Relaxed point defects in Cu2CdGeTe2S2 (C2)

Each is one defect in a periodic cell, named by the atoms that it adds and removes. Nearby atoms may have rearranged, and its site needn't be the most stable one. Unless it was free, the lattice is the bulk crystal's, which may come from another functional.

One interstitial C atom (CCd6Cu12Ge6S12Te12, charge +2), loosely relaxed in HSE06:
49
Lattice="3.6752 -8.746 5.2514 3.6752 8.746 5.2514 -5.1546 0 10.4795" pbc="T T T"
C 0.101 1.469 2.629
Cu 1.275 2.797 3.481
Cu 1.344 -2.948 3.646
Te -0.458 -1.337 4.614
Cd 3.663 -0.11 5.287
Cd 3.608 5.753 5.295
Te 1.529 1.61 5.925
Te 1.447 -4.189 5.988
Cu -0.24 -0.069 6.871
S 4.247 -1.53 7.341
S -1.983 1.383 7.337
S 4.24 4.321 7.311
Ge 2.392 3.133 7.847
Ge 2.4 -2.7 7.871
Ge 2.222 -8.528 8.09
S 0.543 4.297 8.413
S 0.557 -1.536 8.451
Cu -1.207 -2.966 8.915
Cu 4.969 -0.051 8.936
Cu -1.262 2.909 8.887
Te 3.237 -4.232 9.782
Te -3.072 -1.34 9.764
Te 3.27 1.69 9.794
Cd 1.277 -0.15 10.47
Cd 1.084 5.68 10.506
Cd 1.09 -5.895 10.574
Te -0.791 1.659 11.129
Te -1.018 -4.195 11.209
Te 5.252 -1.195 11.266
Cu -2.381 -0.153 11.939
S -3.975 1.603 11.952
Cu 3.519 -2.956 12.092
Cu 3.353 2.852 12.151
S 1.739 -1.532 12.552
S 1.621 4.314 12.613
Ge -0.162 -8.538 13.095
Ge -0.121 -2.684 13.087
Ge -0.199 3.102 13.181
S -2.003 -1.548 13.681
S -2.107 4.261 13.71
S 4.082 1.422 13.795
Cu 2.366 -0.071 14.191
Te 0.694 -4.131 15.047
Cd -1.7 -5.471 15.085
Te 0.61 1.604 15.088
Te 2.661 -1.323 16.462
Cu 0.841 2.888 17.324
Cu 0.865 -2.947 17.401
S 1.593 1.316 18.842

One interstitial C atom (CCd6Cu12Ge6S12Te12, charge +1, atomic moments summing to 0.7 μB), relaxed in HSE06:
49
Lattice="3.6752 -8.746 5.2514 3.6752 8.746 5.2514 -5.1546 0 10.4795" pbc="T T T"
C 0.171 1.479 2.54
Cu 1.343 -2.939 3.678
Cu 1.071 2.75 3.688
Te -0.463 -1.312 4.627
Cd 3.601 5.731 5.231
Cd 3.68 -0.089 5.299
Te 1.483 -4.203 6.009
Te 1.547 1.597 5.991
Cu -0.231 -0.064 6.894
S 4.272 -1.528 7.346
S -1.982 1.391 7.331
S 4.237 4.357 7.318
Ge 2.417 -2.686 7.886
Ge 2.405 3.155 7.878
Ge 2.284 -8.474 8.078
S 0.547 4.325 8.419
S 0.569 -1.531 8.467
Cu -1.161 -3.009 8.87
Cu 5.011 -0.047 8.931
Cu -1.244 2.924 8.867
Te -3.025 -1.404 9.703
Te 3.296 1.675 9.801
Te 3.206 -4.156 9.856
Cd 1.243 -0.089 10.476
Cd 1.093 5.7 10.522
Cd 1.095 -5.875 10.564
Te -0.848 1.665 11.118
Te -1.019 -4.172 11.214
Te 5.283 -1.18 11.275
S -4.224 1.249 11.621
Cu -2.37 -0.216 11.905
Cu 3.531 -2.871 12.129
Cu 3.382 2.819 12.149
S 1.721 -1.481 12.562
S 1.638 4.276 12.587
Ge -0.16 -8.531 13.099
Ge -0.121 -2.656 13.095
Ge -0.226 3.112 13.158
S -2.008 -1.533 13.696
S -2.142 4.209 13.695
S 4.101 1.416 13.808
Cu 2.367 -0.05 14.222
Te 0.705 -4.121 15.037
Te 0.607 1.637 15.083
Cd -1.646 -5.496 15.173
Te 2.659 -1.322 16.469
Cu 0.831 2.927 17.312
Cu 0.881 -2.972 17.414
S 1.606 1.355 18.829

One interstitial C atom (CCd6Cu12Ge6S12Te12), loosely relaxed in HSE06:
49
Lattice="3.6752 -8.746 5.2514 3.6752 8.746 5.2514 -5.1546 0 10.4795" pbc="T T T"
C 0.211 1.477 2.442
Cu 1.03 2.719 3.615
Cu 1.319 -2.917 3.7
Te -0.487 -1.3 4.652
Cd 3.592 5.753 5.227
Cd 3.63 -0.079 5.292
Te 1.542 -4.218 5.995
Te 1.539 1.651 5.974
Cu -0.207 -0.04 6.898
S 4.259 -1.52 7.331
S -1.984 1.406 7.34
S 4.226 4.375 7.33
Ge 2.432 -2.711 7.904
Ge 2.406 3.155 7.889
Ge 2.313 -8.437 8.079
S 0.551 4.331 8.439
S 0.598 -1.52 8.47
Cu -1.127 -3.012 8.84
Cu 5.052 -0.063 8.928
Cu -1.231 2.913 8.899
Te -3.009 -1.432 9.672
Te 3.32 1.666 9.793
Te 3.248 -4.139 9.882
Cd 1.243 -0.065 10.491
Cd 1.1 5.707 10.535
Cd 1.123 -5.85 10.567
Te -0.872 1.65 11.144
Te -1.01 -4.152 11.208
Te 5.282 -1.173 11.295
S -4.427 0.98 11.42
Cu -2.452 -0.211 11.884
Cu 3.42 2.828 12.139
Cu 3.52 -2.842 12.164
S 1.696 -1.458 12.582
S 1.652 4.264 12.578
Ge -0.161 -8.533 13.094
Ge -0.144 -2.645 13.107
Ge -0.223 3.116 13.15
S -2.026 -1.517 13.688
S -2.136 4.208 13.7
S 4.093 1.434 13.834
Cu 2.35 -0.021 14.241
Te 0.725 -4.099 15.034
Te 0.574 1.65 15.096
Cd -1.525 -5.633 15.353
Te 2.656 -1.325 16.468
Cu 0.83 2.959 17.315
Cu 0.88 -2.968 17.429
S 1.62 1.38 18.811

One interstitial C atom (CCd6Cu12Ge6S12Te12, charge -1, atomic moments summing to 0.6 μB), loosely relaxed in HSE06:
49
Lattice="3.6752 -8.746 5.2514 3.6752 8.746 5.2514 -5.1546 0 10.4795" pbc="T T T"
C 0.146 1.563 2.245
Cu 1.096 2.822 3.38
Cu 1.273 -2.855 3.629
Te -0.531 -1.182 4.513
Cd 3.595 -0.052 5.3
Cd 3.6 5.849 5.261
Cd 3.647 -5.911 5.525
Te 1.513 -4.12 5.94
Te 1.506 1.718 5.882
Cu -0.199 -0.02 6.818
S 4.252 -1.501 7.324
S -1.988 1.408 7.324
S 4.223 4.366 7.313
Ge 2.229 -8.241 7.943
Ge 2.401 -2.675 7.885
Ge 2.388 3.151 7.858
S 0.558 4.353 8.437
S 0.585 -1.466 8.451
Cu -1.073 -3.032 8.782
Cu 5.098 -0.031 8.905
Cu -1.211 2.921 8.864
Te -2.925 -1.474 9.63
Te 3.213 -4.161 9.821
Te 3.304 1.656 9.764
Cd 1.083 -5.871 10.543
Cd 1.264 -0.125 10.55
Cd 1.101 5.813 10.505
Te -0.8 1.676 11.127
Te -1.021 -4.151 11.211
Te 5.194 -1.158 11.267
S -4.276 0.397 11.696
Cu -2.17 -0.288 11.908
Cu 3.489 -2.904 12.106
Cu 3.413 2.903 12.064
S 1.633 4.3 12.526
S 1.676 -1.55 12.647
Ge -0.224 3.152 13.15
Ge -0.169 -8.507 13.166
Ge -0.146 -2.77 13.2
S -1.965 -1.568 13.732
S -2.125 4.261 13.704
S 3.96 1.502 13.79
Cu 2.283 -0.023 14.239
Te 0.648 -4.275 15.126
Te 0.544 1.676 15.117
Te 2.634 -1.261 16.49
Cu 0.881 -2.953 17.381
Cu 0.876 2.924 17.405
S 1.684 1.453 18.992

One interstitial C atom (CCd6Cu12Ge6S12Te12, charge -2), relaxed in HSE06:
49
Lattice="3.6752 -8.746 5.2514 3.6752 8.746 5.2514 -5.1546 0 10.4795" pbc="T T T"
S 0.534 1.398 2.182
Cu 1.278 -2.868 3.665
Cu 1.317 2.977 3.69
Te -0.743 -1.495 4.552
Cd 3.703 5.87 5.498
Te 1.708 -4.22 5.868
Te 1.54 1.582 5.869
Cu -0.29 -0.093 6.672
S -2.094 1.364 7.022
S 4.221 -1.367 7.297
S 4.266 4.26 7.356
Ge 2.424 -2.651 7.782
Ge 2.376 3.085 7.783
Ge 2.348 -8.553 7.946
S 0.529 4.3 8.159
S 0.66 -1.391 8.353
Cu -1.188 2.825 8.457
Cu 5.029 0.155 8.876
Cu -1.045 -2.711 9.032
Te 3.141 -4.139 9.745
Te -3.076 -1.254 9.731
Te 3.186 1.732 9.827
Cd 0.921 -5.784 10.372
Cd 1.25 -0.211 10.601
Cd 0.787 5.149 10.612
Te -1.009 1.356 10.685
Te -1.025 -4.043 11.233
Te 5.24 -1.16 11.154
C -0.698 3.377 11.286
Cu 3.421 -2.832 11.974
Cu -2.868 0.073 11.988
Cu 3.478 3.027 12.115
S 1.621 -1.595 12.655
S 1.821 4.443 12.888
Ge -0.221 -8.519 13.019
Ge -0.268 3.484 13.157
Ge -0.235 -2.866 13.471
S -2.148 -1.47 13.549
S 4.168 1.422 13.628
S -2.121 4.535 13.952
Cu 2.41 -0.014 14.123
Te 0.525 1.662 14.877
Te 1.189 -4.47 15.614
Cd -1.526 -0.111 15.572
Cd -1.222 -5.93 15.763
Te 2.648 -1.298 16.387
Cu 0.905 2.899 17.152
Cu 0.854 -2.743 17.577
S 1.693 1.525 18.865

One interstitial C atom (CCd6Cu12Ge6S12Te12, charge +4), loosely relaxed in HSE06:
49
Lattice="3.6752 -8.746 5.2514 3.6752 8.746 5.2514 -5.1546 0 10.4795" pbc="T T T"
S 0.555 1.281 2.385
Ge -1.313 0.046 2.747
Cu 1.336 -2.765 3.511
Cu 1.43 2.933 3.78
Te -0.495 -1.406 4.736
Cd 3.612 5.74 5.193
Cd 3.684 0.064 5.325
Te 2.262 -3.899 5.705
Te 1.525 1.675 6.03
Cu -0.257 0.023 6.903
S -2.105 1.34 7.248
S 4.177 4.404 7.327
S 4.293 -1.381 7.398
Ge 2.352 3.195 7.936
Ge 2.446 -2.559 8.03
S 0.42 4.306 8.441
S 0.535 -1.486 8.454
Cu -1.254 -2.909 8.812
Cu -1.127 2.637 8.846
Cu 5.077 0.087 8.953
Te 3.227 -4.207 9.815
Te -3.051 -1.299 9.784
Te 3.308 1.75 9.855
Cd 1.083 -5.878 10.491
Cd 1.156 0.068 10.452
Cd 1.011 5.642 10.537
Te -1.078 -4.152 11.116
Te 5.209 -1.271 11.21
Te -1.061 1.614 11.204
Cu -2.895 -0.033 12.038
Cu 3.423 -2.941 12.083
Cu 3.19 2.585 12.247
S 1.706 -1.428 12.507
S 1.698 4.261 12.578
Ge -0.259 -2.43 12.804
Ge -0.255 -8.627 13.074
Ge -0.214 3.144 13.122
S -2.058 4.351 13.578
S -2.019 -1.376 13.673
S 4.242 1.319 13.786
Cu 2.372 0.046 14.133
Te 0.533 -4.146 14.722
Te 0.651 1.711 15.083
Cd -1.309 -6.573 15.894
C -0.856 -4.071 16.192
Te 2.528 -1.364 16.37
Cu 0.555 -3 17.096
Cu 0.794 3 17.361
S 1.676 1.467 18.877

One interstitial C atom (CCd6Cu12Ge6S12Te12, charge +3, atomic moments summing to 0.7 μB), relaxed in HSE06:
49
Lattice="3.6752 -8.746 5.2514 3.6752 8.746 5.2514 -5.1546 0 10.4795" pbc="T T T"
S 0.572 1.272 2.388
Cu 1.332 -2.777 3.535
Cu 1.421 2.95 3.762
Te -0.508 -1.39 4.709
Cd 3.622 5.729 5.211
Cd 3.678 0.056 5.293
Te 2.267 -3.944 5.715
Te 1.524 1.682 6.013
Cu -0.254 0.021 6.88
S -2.102 1.349 7.265
S 4.187 4.389 7.336
S 4.27 -1.381 7.389
Ge 2.349 3.195 7.926
Ge 2.362 -8.676 7.991
Ge 2.431 -2.581 8.008
S 0.523 -1.499 8.43
S 0.424 4.317 8.43
Cu -1.25 -2.936 8.841
Cu -1.16 2.688 8.863
Cu 5.06 0.063 8.965
Te 3.222 -4.2 9.82
Te -3.062 -1.315 9.771
Te 3.282 1.738 9.842
Cd 1.136 0.047 10.431
Cd 1.084 -5.872 10.507
Cd 0.997 5.668 10.523
Te -1.077 -4.17 11.13
Te 5.225 -1.274 11.218
Te -1.058 1.622 11.199
Cu -2.888 -0.034 12.018
Cu 3.413 -2.923 12.08
Cu 3.202 2.614 12.222
S 1.696 -1.415 12.502
S 1.695 4.285 12.555
Ge -0.251 -2.459 12.843
Ge -0.253 -8.611 13.089
Ge -0.202 3.154 13.106
S -2.046 4.358 13.584
S -2.027 -1.383 13.657
S 4.245 1.352 13.771
Cu 2.386 0.05 14.125
Te 0.559 -4.106 14.752
Te 0.652 1.716 15.072
Cd -1.261 -6.568 15.895
C -0.826 -4.159 16.254
Te 2.52 -1.332 16.381
Cu 0.555 -2.998 17.124
Cu 0.8 2.976 17.37
S 1.665 1.455 18.9
